Relaxed structures: amorphous Zr0.9Sn0.1O2 on GaN

The learned potential PET-MAD made the insulator by melting and quenching. DFT then relaxed each cell, the stacks only partly.

A periodic stack with two interfaces, and hydrogen caps where the channel is cut (Ga120H18N120O81Sn4Zr32), relaxed in r2SCAN:
375
Lattice="9.5674 5.5237 0 -9.5674 5.5237 0 0 0 44.6951" pbc="T T T"
Ga -4.785 2.805 0.01
Ga -3.183 5.487 0.011
Ga 0.024 5.528 0.024
Ga 6.453 5.558 0.034
Ga -4.74 8.292 -0.002
Ga -1.553 8.281 0.045
Ga 1.651 8.286 0.027
Ga 3.233 5.552 0.111
N 0.03 1.853 0.524
N -3.179 1.876 0.631
N 3.21 1.897 0.635
N -7.957 4.614 0.63
N -1.562 4.57 0.61
N 1.622 4.605 0.623
N -3.15 7.343 0.625
N -1.538 10.131 0.633
N -4.79 4.643 0.658
N 4.845 4.631 0.655
N 0.052 7.361 0.663
N 3.225 7.386 0.68
Ga 0.004 1.846 2.534
Ga -3.187 1.851 2.582
Ga 3.188 1.853 2.576
Ga -7.974 4.608 2.581
Ga -4.788 4.612 2.597
Ga -1.591 4.592 2.574
Ga 1.595 4.595 2.585
Ga 4.795 4.605 2.6
Ga -3.187 7.36 2.586
Ga 0.01 7.364 2.603
Ga 3.194 7.373 2.617
Ga -1.583 10.129 2.591
N 0 0 3.237
N -4.784 2.762 3.237
N -1.595 2.762 3.237
N 1.595 2.762 3.237
N 4.784 2.762 3.237
N -6.378 5.524 3.237
N -3.189 5.524 3.237
N 0 5.524 3.237
N 3.189 5.524 3.237
N 6.378 5.524 3.237
N -1.595 8.286 3.237
N 1.595 8.286 3.237
Ga 0 0 5.194
Ga -4.784 2.762 5.194
Ga -1.595 2.762 5.194
Ga 1.595 2.762 5.194
Ga 4.784 2.762 5.194
Ga -6.378 5.524 5.194
Ga -3.189 5.524 5.194
Ga 0 5.524 5.194
Ga 3.189 5.524 5.194
Ga 6.378 5.524 5.194
Ga -1.595 8.286 5.194
Ga 1.595 8.286 5.194
N -3.189 1.841 5.835
N 0 1.841 5.835
N 3.189 1.841 5.835
N -7.973 4.603 5.835
N -4.784 4.603 5.835
N -1.595 4.603 5.835
N 1.595 4.603 5.835
N 4.784 4.603 5.835
N 7.973 4.603 5.835
N -3.189 7.365 5.835
N 0 7.365 5.835
N 3.189 7.365 5.835
Ga -3.189 1.841 7.792
Ga 0 1.841 7.792
Ga 3.189 1.841 7.792
Ga -7.973 4.603 7.792
Ga -4.784 4.603 7.792
Ga -1.595 4.603 7.792
Ga 1.595 4.603 7.792
Ga 4.784 4.603 7.792
Ga 7.973 4.603 7.792
Ga -3.189 7.365 7.792
Ga 0 7.365 7.792
Ga 3.189 7.365 7.792
N 0 0 8.432
N -4.784 2.762 8.432
N -1.595 2.762 8.432
N 1.595 2.762 8.432
N 4.784 2.762 8.432
N -6.378 5.524 8.432
N -3.189 5.524 8.432
N 0 5.524 8.432
N 3.189 5.524 8.432
N 6.378 5.524 8.432
N -1.595 8.286 8.432
N 1.595 8.286 8.432
Ga 0 0 10.389
Ga -4.784 2.762 10.389
Ga -1.595 2.762 10.389
Ga 1.595 2.762 10.389
Ga 4.784 2.762 10.389
Ga -6.378 5.524 10.389
Ga -3.189 5.524 10.389
Ga 0 5.524 10.389
Ga 3.189 5.524 10.389
Ga 6.378 5.524 10.389
Ga -1.595 8.286 10.389
Ga 1.595 8.286 10.389
N -3.189 1.841 11.029
N 0 1.841 11.029
N 3.189 1.841 11.029
N -7.973 4.603 11.029
N -4.784 4.603 11.029
N -1.595 4.603 11.029
N 1.595 4.603 11.029
N 4.784 4.603 11.029
N 7.973 4.603 11.029
N -3.189 7.365 11.029
N 0 7.365 11.029
N 3.189 7.365 11.029
H -3.189 1.841 12.049
H 0 1.841 12.049
H 3.189 1.841 12.049
H -7.973 4.603 12.049
H -1.595 4.603 12.049
H 4.784 4.603 12.049
H -3.189 7.365 12.049
H 0 7.365 12.049
H 3.189 7.365 12.049
H -3.189 1.841 16.009
H 0 1.841 16.009
H 3.189 1.841 16.009
H -7.973 4.603 16.009
H -1.595 4.603 16.009
H 4.784 4.603 16.009
H -3.189 7.365 16.009
H 0 7.365 16.009
H 3.189 7.365 16.009
N -3.189 1.841 17.029
N 0 1.841 17.029
N 3.189 1.841 17.029
N -7.973 4.603 17.029
N -4.784 4.603 17.029
N -1.595 4.603 17.029
N 1.595 4.603 17.029
N 4.784 4.603 17.029
N 7.973 4.603 17.029
N -3.189 7.365 17.029
N 0 7.365 17.029
N 3.189 7.365 17.029
Ga 0 0 17.669
Ga -4.784 2.762 17.669
Ga -1.595 2.762 17.669
Ga 1.595 2.762 17.669
Ga 4.784 2.762 17.669
Ga -6.378 5.524 17.669
Ga -3.189 5.524 17.669
Ga 0 5.524 17.669
Ga 3.189 5.524 17.669
Ga 6.378 5.524 17.669
Ga -1.595 8.286 17.669
Ga 1.595 8.286 17.669
N 0 0 19.626
N -4.784 2.762 19.626
N -1.595 2.762 19.626
N 1.595 2.762 19.626
N 4.784 2.762 19.626
N -6.378 5.524 19.626
N -3.189 5.524 19.626
N 0 5.524 19.626
N 3.189 5.524 19.626
N 6.378 5.524 19.626
N -1.595 8.286 19.626
N 1.595 8.286 19.626
Ga -3.189 1.841 20.266
Ga 0 1.841 20.266
Ga 3.189 1.841 20.266
Ga -7.973 4.603 20.266
Ga -4.784 4.603 20.266
Ga -1.595 4.603 20.266
Ga 1.595 4.603 20.266
Ga 4.784 4.603 20.266
Ga 7.973 4.603 20.266
Ga -3.189 7.365 20.266
Ga 0 7.365 20.266
Ga 3.189 7.365 20.266
N -3.189 1.841 22.223
N 0 1.841 22.223
N 3.189 1.841 22.223
N -7.973 4.603 22.223
N -4.784 4.603 22.223
N -1.595 4.603 22.223
N 1.595 4.603 22.223
N 4.784 4.603 22.223
N 7.973 4.603 22.223
N -3.189 7.365 22.223
N 0 7.365 22.223
N 3.189 7.365 22.223
Ga 0 0 22.863
Ga -4.784 2.762 22.863
Ga -1.595 2.762 22.863
Ga 1.595 2.762 22.863
Ga 4.784 2.762 22.863
Ga -6.378 5.524 22.863
Ga -3.189 5.524 22.863
Ga 0 5.524 22.863
Ga 3.189 5.524 22.863
Ga 6.378 5.524 22.863
Ga -1.595 8.286 22.863
Ga 1.595 8.286 22.863
N 0 0 24.82
N -4.784 2.762 24.82
N -1.595 2.762 24.82
N 1.595 2.762 24.82
N 4.784 2.762 24.82
N -6.378 5.524 24.82
N -3.189 5.524 24.82
N 0 5.524 24.82
N 3.189 5.524 24.82
N 6.378 5.524 24.82
N -1.595 8.286 24.82
N 1.595 8.286 24.82
Ga -0.01 7.371 25.417
Ga 3.197 7.369 25.434
Ga -3.189 1.844 25.501
Ga -0.004 1.854 25.49
Ga -7.967 4.615 25.471
Ga -4.794 4.605 25.506
Ga -1.621 4.589 25.46
Ga 1.588 4.592 25.477
Ga 4.791 4.593 25.473
Ga 7.966 4.606 25.456
Ga -6.377 7.361 25.508
Ga -3.191 7.353 25.489
N -0.045 7.37 27.333
N -7.989 4.616 27.433
N -1.686 4.553 27.399
N 4.771 4.567 27.435
N 7.938 4.611 27.392
N -3.194 7.313 27.449
N 3.183 7.358 27.363
N -0.021 1.866 27.452
N -4.842 4.591 27.467
N 1.543 4.586 27.465
N -6.387 7.353 27.471
N 6.356 7.359 27.47
Ga -0.125 5.525 27.909
Ga 1.575 8.264 27.915
Ga 3.179 5.516 27.958
Ga 9.534 5.538 27.999
Ga -1.619 8.283 28.027
Ga -3.244 5.478 28.143
Ga 6.35 5.505 28.084
Ga -4.783 8.244 28.13
Ga 4.745 8.269 28.099
Ga 1.589 2.73 28.162
Ga -1.621 2.763 28.162
Ga -6.415 5.527 28.195
O -0.462 5.673 29.718
O 1.375 8.077 29.739
O 3.117 5.704 29.806
O 9.475 5.539 29.867
O -4.488 8.162 29.928
O -1.577 8.573 29.86
O 1.713 2.539 29.997
O -1.597 2.774 30.043
O -3.372 5.125 29.991
O 6.324 5.545 29.96
O 4.583 8.205 29.964
O -6.405 5.462 30.062
Zr 1.279 6.086 30.684
Zr 0.098 9.223 30.891
Sn -1.637 0.988 31.003
Zr -4.98 4.395 31.158
Zr -3.209 8.778 31.232
Zr 4.474 6.38 31.27
Zr -1.746 4.907 31.403
Zr 1.908 1.569 31.628
O 0.349 4.609 31.793
O -2.181 6.846 31.849
O 4.828 4.521 32.013
O 8.035 4.646 32.03
O 0.564 7.479 32.011
O 6.273 6.971 32.103
O -0.032 1.358 32.284
O -3.31 4.078 32.422
O 2.603 6.056 32.372
O 1.185 9.994 32.441
O 3.947 8.255 32.491
O -6.055 5.734 32.627
O 2.35 3.145 32.971
Zr 2.024 8.105 33.298
O -3.571 8.276 33.269
Zr 1.09 4.867 33.669
O -1.008 5.34 33.738
Zr -3.753 2.29 33.935
Zr 4.35 3.785 33.909
Sn -1.982 7.136 33.901
Zr -0.384 10.77 33.907
O -0.62 8.625 34.059
O 7.475 6.391 34.416
Sn -6.59 5.529 34.533
O 4.853 5.766 34.543
O 1.631 6.699 34.702
O 1.193 0.981 34.837
O -5.882 7.466 34.925
O 1.689 9.457 34.892
O -2.965 3.547 35.227
O 4.068 8.143 35.233
O 0.215 3.813 35.298
O 2.731 4.438 35.306
O -3.128 6.207 35.305
O 5.668 3.528 35.722
O -0.867 6.834 35.85
Zr 1.775 2.639 35.946
O -0.876 10.221 35.935
Zr -1.431 4.848 36.015
Zr 6.666 5.257 35.991
O -5.55 5.196 36.144
Zr 3.351 6.374 36.111
Zr 0.193 8.423 36.146
Zr -4.472 7.143 36.536
O 5.504 6.799 36.805
Zr -4.348 3.613 36.923
O 1.73 7.335 37.247
O 3.273 2.363 37.345
O -2.208 3.54 37.585
O 0.924 2.926 37.869
O 6.892 5.143 38.016
O -0.483 5.301 37.952
O -4.079 5.521 37.986
O 3.606 5.288 38.05
O -0.621 8.286 38.16
O -3.917 8.055 38.375
O 4.383 8.227 38.454
Zr 2.731 3.532 38.895
Zr 5.308 6.419 38.91
Zr 0.689 6.693 38.888
Zr -0.807 3.471 39.056
Sn -2.314 9.02 39.163
Zr -4.495 6.348 39.725
O 1.006 4.574 39.865
O -2.374 2.113 39.964
O -6.379 7.162 40.014
O 6.051 4.905 40.292
O -1.044 10.019 40.436
O -1.807 4.657 40.539
O 2.171 6.956 40.451
O 0.114 1.73 40.58
O -0.32 7.339 40.586
O -2.97 7.394 40.583
O 3.411 4.222 40.694
O -4.824 4.552 40.656
O 1.827 9.961 40.772
O 4.919 7.223 40.861
Zr 8.017 6.301 41.341
Zr 3.282 8.443 41.298
Zr -7.712 6.454 41.443
Zr -3.294 3.424 41.502
Zr 0.209 8.997 41.689
Zr 1.725 4.859 41.772
Zr -1.671 6.338 41.789
Zr 4.958 4.697 41.984
O -1.867 2.499 42.717
O 1.657 2.989 42.679
O 0.029 10.972 42.702
O 0.071 5.539 42.833
O 5.01 3.008 42.9
O -4.896 3.077 42.898
O -3.002 5.253 42.867
O 3.29 5.585 42.935
O 6.622 5.553 42.871
O -6.615 5.882 42.922
O -1.27 8.116 42.914
O 1.788 8.322 42.868
Ga -1.596 2.743 44.57
Ga 1.648 2.785 44.563
Ga -9.524 5.521 44.622
Ga -6.368 5.571 44.687

A periodic stack with two interfaces, and hydrogen caps where the channel is cut (Ga120H18N120O81Sn4Zr32), relaxed in r2SCAN:
375
Lattice="9.5674 5.5237 0 -9.5674 5.5237 0 0 0 45.1711" pbc="T T T"
Ga -4.802 2.784 0.006
Ga -1.568 2.855 0.004
Ga -3.22 5.531 -0.002
Ga -6.42 5.57 -0.003
Ga -1.606 8.336 0.014
Ga -0.022 5.604 0.058
Ga 1.621 8.293 0.101
N -3.158 1.887 0.606
N 0.012 1.908 0.642
N 3.175 1.902 0.604
N -8 4.646 0.621
N -4.837 4.629 0.64
N 4.799 4.621 0.604
N 1.588 4.663 0.618
N 7.977 4.656 0.616
N -3.192 7.393 0.613
N -1.614 4.665 0.661
N -0.031 7.427 0.687
N 3.204 7.365 0.698
Ga -3.183 1.846 2.572
Ga 0.004 1.853 2.587
Ga 3.187 1.854 2.573
Ga -7.977 4.613 2.587
Ga -4.794 4.604 2.587
Ga -1.599 4.609 2.602
Ga 1.598 4.61 2.578
Ga 4.787 4.605 2.569
Ga 7.974 4.612 2.579
Ga -3.191 7.369 2.579
Ga -0.008 7.373 2.616
Ga 3.195 7.359 2.615
N 0 0 3.237
N -4.784 2.762 3.237
N -1.595 2.762 3.237
N 1.595 2.762 3.237
N 4.784 2.762 3.237
N -6.378 5.524 3.237
N -3.189 5.524 3.237
N 0 5.524 3.237
N 3.189 5.524 3.237
N 6.378 5.524 3.237
N -1.595 8.286 3.237
N 1.595 8.286 3.237
Ga 0 0 5.194
Ga -4.784 2.762 5.194
Ga -1.595 2.762 5.194
Ga 1.595 2.762 5.194
Ga 4.784 2.762 5.194
Ga -6.378 5.524 5.194
Ga -3.189 5.524 5.194
Ga 0 5.524 5.194
Ga 3.189 5.524 5.194
Ga 6.378 5.524 5.194
Ga -1.595 8.286 5.194
Ga 1.595 8.286 5.194
N -3.189 1.841 5.834
N 0 1.841 5.834
N 3.189 1.841 5.834
N -7.973 4.603 5.834
N -4.784 4.603 5.834
N -1.595 4.603 5.834
N 1.595 4.603 5.834
N 4.784 4.603 5.834
N 7.973 4.603 5.834
N -3.189 7.365 5.834
N 0 7.365 5.834
N 3.189 7.365 5.834
Ga -3.189 1.841 7.792
Ga 0 1.841 7.792
Ga 3.189 1.841 7.792
Ga -7.973 4.603 7.792
Ga -4.784 4.603 7.792
Ga -1.595 4.603 7.792
Ga 1.595 4.603 7.792
Ga 4.784 4.603 7.792
Ga 7.973 4.603 7.792
Ga -3.189 7.365 7.792
Ga 0 7.365 7.792
Ga 3.189 7.365 7.792
N 0 0 8.432
N -4.784 2.762 8.432
N -1.595 2.762 8.432
N 1.595 2.762 8.432
N 4.784 2.762 8.432
N -6.378 5.524 8.432
N -3.189 5.524 8.432
N 0 5.524 8.432
N 3.189 5.524 8.432
N 6.378 5.524 8.432
N -1.595 8.286 8.432
N 1.595 8.286 8.432
Ga 0 0 10.389
Ga -4.784 2.762 10.389
Ga -1.595 2.762 10.389
Ga 1.595 2.762 10.389
Ga 4.784 2.762 10.389
Ga -6.378 5.524 10.389
Ga -3.189 5.524 10.389
Ga 0 5.524 10.389
Ga 3.189 5.524 10.389
Ga 6.378 5.524 10.389
Ga -1.595 8.286 10.389
Ga 1.595 8.286 10.389
N -3.189 1.841 11.029
N 0 1.841 11.029
N 3.189 1.841 11.029
N -7.973 4.603 11.029
N -4.784 4.603 11.029
N -1.595 4.603 11.029
N 1.595 4.603 11.029
N 4.784 4.603 11.029
N 7.973 4.603 11.029
N -3.189 7.365 11.029
N 0 7.365 11.029
N 3.189 7.365 11.029
H -3.189 1.841 12.049
H 0 1.841 12.049
H 3.189 1.841 12.049
H -7.973 4.603 12.049
H -1.595 4.603 12.049
H 4.784 4.603 12.049
H -3.189 7.365 12.049
H 0 7.365 12.049
H 3.189 7.365 12.049
H -3.189 1.841 16.009
H 0 1.841 16.009
H 3.189 1.841 16.009
H -7.973 4.603 16.009
H -1.595 4.603 16.009
H 4.784 4.603 16.009
H -3.189 7.365 16.009
H 0 7.365 16.009
H 3.189 7.365 16.009
N -3.189 1.841 17.029
N 0 1.841 17.029
N 3.189 1.841 17.029
N -7.973 4.603 17.029
N -4.784 4.603 17.029
N -1.595 4.603 17.029
N 1.595 4.603 17.029
N 4.784 4.603 17.029
N 7.973 4.603 17.029
N -3.189 7.365 17.029
N 0 7.365 17.029
N 3.189 7.365 17.029
Ga 0 0 17.669
Ga -4.784 2.762 17.669
Ga -1.595 2.762 17.669
Ga 1.595 2.762 17.669
Ga 4.784 2.762 17.669
Ga -6.378 5.524 17.669
Ga -3.189 5.524 17.669
Ga 0 5.524 17.669
Ga 3.189 5.524 17.669
Ga 6.378 5.524 17.669
Ga -1.595 8.286 17.669
Ga 1.595 8.286 17.669
N 0 0 19.626
N -4.784 2.762 19.626
N -1.595 2.762 19.626
N 1.595 2.762 19.626
N 4.784 2.762 19.626
N -6.378 5.524 19.626
N -3.189 5.524 19.626
N 0 5.524 19.626
N 3.189 5.524 19.626
N 6.378 5.524 19.626
N -1.595 8.286 19.626
N 1.595 8.286 19.626
Ga -3.189 1.841 20.266
Ga 0 1.841 20.266
Ga 3.189 1.841 20.266
Ga -7.973 4.603 20.266
Ga -4.784 4.603 20.266
Ga -1.595 4.603 20.266
Ga 1.595 4.603 20.266
Ga 4.784 4.603 20.266
Ga 7.973 4.603 20.266
Ga -3.189 7.365 20.266
Ga 0 7.365 20.266
Ga 3.189 7.365 20.266
N -3.189 1.841 22.223
N 0 1.841 22.223
N 3.189 1.841 22.223
N -7.973 4.603 22.223
N -4.784 4.603 22.223
N -1.595 4.603 22.223
N 1.595 4.603 22.223
N 4.784 4.603 22.223
N 7.973 4.603 22.223
N -3.189 7.365 22.223
N 0 7.365 22.223
N 3.189 7.365 22.223
Ga 0 0 22.863
Ga -4.784 2.762 22.863
Ga -1.595 2.762 22.863
Ga 1.595 2.762 22.863
Ga 4.784 2.762 22.863
Ga -6.378 5.524 22.863
Ga -3.189 5.524 22.863
Ga 0 5.524 22.863
Ga 3.189 5.524 22.863
Ga 6.378 5.524 22.863
Ga -1.595 8.286 22.863
Ga 1.595 8.286 22.863
N 0 0 24.82
N -4.784 2.762 24.82
N -1.595 2.762 24.82
N 1.595 2.762 24.82
N 4.784 2.762 24.82
N -6.378 5.524 24.82
N -3.189 5.524 24.82
N 0 5.524 24.82
N 3.189 5.524 24.82
N 6.378 5.524 24.82
N -1.595 8.286 24.82
N 1.595 8.286 24.82
Ga 4.777 4.608 25.438
Ga 7.974 4.603 25.442
Ga -3.185 7.36 25.437
Ga -3.178 1.846 25.488
Ga 0.001 1.844 25.499
Ga -4.792 4.592 25.466
Ga -1.586 4.599 25.474
Ga 1.594 4.595 25.511
Ga -6.384 7.359 25.463
Ga 0.006 7.357 25.476
Ga 3.194 7.354 25.48
Ga 1.592 10.12 25.482
N -4.81 4.53 27.419
N -1.58 4.577 27.414
N 4.774 4.586 27.359
N -6.372 7.323 27.41
N -3.171 7.325 27.368
N 0.013 7.33 27.434
N 3.213 7.299 27.427
N -1.592 10.103 27.38
N 1.58 10.087 27.445
N -3.14 1.818 27.461
N 0.012 1.815 27.472
N 1.585 4.55 27.497
Ga -4.762 8.268 27.936
Ga -3.201 5.46 27.986
Ga 6.371 5.467 28.001
Ga -1.587 8.265 27.983
Ga -0.023 11.009 28.044
Ga 1.616 2.694 28.143
Ga -6.379 5.493 28.066
Ga -0.02 5.495 28.125
Ga 3.203 5.459 28.115
Ga 1.615 8.229 28.08
Ga 4.809 8.209 28.066
Ga -1.564 2.768 28.166
O 6.297 5.285 29.831
O -3.333 5.482 29.792
O -4.674 8.28 29.767
O -1.735 8.359 29.84
O -6.511 5.347 29.914
O 9.364 5.476 29.934
O 1.833 8.052 29.894
O 1.836 2.402 30.004
O -1.393 3.037 29.974
O 3.303 5.233 29.976
O -0.048 5.567 29.992
O 4.808 8.005 29.96
Zr -3.141 7.097 30.839
Zr -6.014 3.765 31.044
Zr 3.464 3.262 31.126
Sn -1.673 10.025 31.071
Zr 5.017 6.26 31.196
Sn 1.325 6.521 31.159
Zr 1.176 0.74 31.296
Zr -0.85 4.035 31.538
O 3.131 7.194 31.947
O 1.841 9.902 31.857
O 6.886 5.96 32.045
O -4.768 7.336 31.967
O 1.082 4.667 32.161
O -1.988 5.763 32.213
O 0.028 2.191 32.346
O 4.202 4.771 32.342
O -2.321 8.552 32.336
O 2.504 1.911 32.535
O 0.256 7.582 32.538
O -0.362 10.642 32.646
O -4.898 4.512 32.669
O -2.042 3.193 33.269
O 5.212 7.252 33.459
Zr -1.569 1.168 33.594
Zr 1.104 9.121 33.622
Zr -5.438 6.449 33.709
Zr -1.865 7.113 33.726
Zr 3.464 6.179 33.932
Zr 1.366 2.804 34.126
O -7.099 5.041 34.093
Zr -3.804 3.596 34.206
O -3.681 7.126 34.362
O 2.298 7.698 34.456
O 2.597 4.408 34.578
O 0.097 1.399 34.89
O 2.863 1.774 35.127
O 7.406 5.889 35.334
O -0.731 7.184 35.423
O -2.425 4.885 35.488
O -5.009 5.072 35.479
O 0.573 9.787 35.623
O 0.553 3.822 35.855
O 4.028 5.837 35.926
O -4.067 2.755 36.075
Zr -7.052 5.265 36.072
Zr -0.709 5.215 36.572
Zr 8.917 5.857 36.585
Zr 2.453 4.528 36.694
O 1.253 6.199 36.727
Zr 0.489 8.075 36.959
O 2.553 8.773 37.044
Sn 4.055 7.372 37.136
Zr -3.888 4.645 37.236
O 1.386 0.916 37.297
O -0.787 9.595 37.747
O -1.918 3.929 37.809
O 3.218 3.081 37.878
O -5.858 5.442 37.997
O -0.774 6.679 38.143
O 3.198 5.91 38.347
O -0.994 1.121 38.469
O 0.731 4.301 38.524
O -3.354 6.074 38.494
O -4.82 3.1 38.569
Zr -6.812 6.982 38.791
Zr -0.75 3.035 39.127
O 1.142 8.242 39.09
Zr 3.024 9.219 39.548
Sn 1.644 6.087 39.595
Zr -0.367 10.016 39.668
O -8.062 5.508 39.76
Zr -1.927 6.406 39.781
O -1.389 8.355 40.494
O -1.452 4.399 40.551
O 3.016 7.366 40.686
O -5.652 4.729 40.939
O 0.112 6.311 40.897
O 3.029 1.835 40.985
O 1.821 4.515 40.972
O 7.796 5.189 40.955
O -0.073 2.088 41.065
O -3.486 7.23 41.054
O 4.891 4.592 41.22
O 6.209 7.409 41.156
O 0.761 9.642 41.532
Zr -2.942 9.165 41.789
Zr -8.117 6.056 41.916
Zr 4.52 6.752 41.993
Zr 3.274 3.68 42.093
Zr -0.017 4.247 42.095
Zr -4.811 6.114 42.142
Zr -1.808 1.352 42.185
Zr 0.152 7.846 42.293
O 1.57 3.071 43.234
O -4.752 8.187 43.22
O -0.04 0.443 43.311
O -1.346 3.053 43.316
O 3.402 5.386 43.297
O 6.484 5.557 43.254
O -6.617 5.834 43.309
O -1.578 8.441 43.282
O -3.53 5.44 43.383
O -0.137 5.754 43.384
O 4.66 8.034 43.4
O 1.607 8.014 43.494
Ga -0.009 0.076 45.144
Ga 1.576 2.833 45.118
Ga 4.792 2.779 45.128
Ga 3.196 5.57 45.135
Ga 6.378 5.563 45.133
